Relaxed point defects in Cd2Ta2O7 (Fd-3m)

Each is one defect in a periodic cell, named by the atoms that it adds and removes. Nearby atoms may have rearranged, and its site needn't be the most stable one. Unless it was free, the lattice is the bulk crystal's, which may come from another functional.

One interstitial Be atom (BeCd16O56Ta16, charge +2), relaxed in r2SCAN:
89
Lattice="0 10.3915 0 -10.3915 0 0 0 0 10.3915" pbc="T T T"
Ta -0.04 5.179 0.004
Ta -5.213 10.352 0.003
O -1.24 3.758 0.706
O -6.63 9.149 0.705
O -1.885 1.129 1.233
O -5.94 1.362 1.235
O -3.848 3.175 1.247
O -9.026 4.449 1.233
O -7.213 6.54 1.243
O -9.258 8.506 1.236
O -9.079 1.312 1.274
O -0.696 6.307 1.488
O -4.079 9.69 1.483
O -4.291 6.098 1.692
O -6.278 4.112 1.888
O -1.522 8.865 1.88
Cd -7.836 0.016 2.59
Ta -5.153 2.51 2.555
Cd -10.374 2.556 2.59
Ta -7.878 5.237 2.554
Be -5.208 5.18 2.609
Cd -2.427 5.152 2.644
Ta -0.034 7.789 2.618
Cd -5.24 7.963 2.641
Ta -2.6 10.353 2.616
O -3.832 1.364 3.343
O -9.02 6.56 3.344
O -4.487 4.112 3.678
O -6.275 5.904 3.677
O -1.261 0.678 3.833
O -9.712 9.13 3.835
O -6.458 1.948 3.861
O -1.213 3.847 3.945
O -8.441 3.932 3.859
O -6.544 9.177 3.944
O -1.235 7.088 4.038
O -3.302 9.151 4.034
O -9.059 1.332 4.444
O -3.843 6.543 4.614
Ta -10.363 0.028 5.171
Cd -5.189 0.014 5.237
Ta -7.775 2.617 5.177
Cd -2.539 2.582 5.213
Cd -10.376 5.202 5.238
Cd -7.809 7.85 5.211
Ta -5.152 5.238 5.28
Ta -2.565 7.824 5.282
O -6.458 3.933 5.843
O -1.243 9.151 5.945
O -0.677 1.381 6.414
O -3.831 4.449 6.425
O -5.944 6.562 6.421
O -9.012 9.715 6.416
O -7.042 1.332 6.462
O -3.872 1.31 6.48
O -9.059 3.351 6.461
O -9.081 6.519 6.482
O -1.886 6.562 6.666
O -3.833 8.504 6.661
O -1.262 3.961 7.114
O -6.432 9.13 7.113
Cd -2.531 0.054 7.739
Cd -10.338 7.86 7.74
Ta -7.768 0.028 7.766
Ta -10.363 2.624 7.766
Cd -5.188 2.555 7.775
Cd -7.837 5.202 7.776
Ta -2.602 5.177 7.831
Ta -5.215 7.789 7.83
O -9.009 1.383 8.47
O -4.09 6.303 8.485
O -1.24 1.85 9.036
O -6.544 3.847 9.007
O -3.303 3.756 9.03
O -6.638 7.088 9.027
O -8.542 9.152 9.038
O -1.216 9.175 9.01
O -6.429 0.677 9.055
O -9.714 3.963 9.054
O -1.532 5.915 9.323
O -4.476 8.862 9.318
O -3.829 1.126 9.679
O -9.267 6.563 9.68
Cd -5.24 5.15 10.22
Cd -10.336 0.054 10.325
Cd -7.809 2.582 10.333
Cd -2.477 7.918 10.275
Ta -2.566 2.511 10.359
Ta -7.88 7.824 10.359
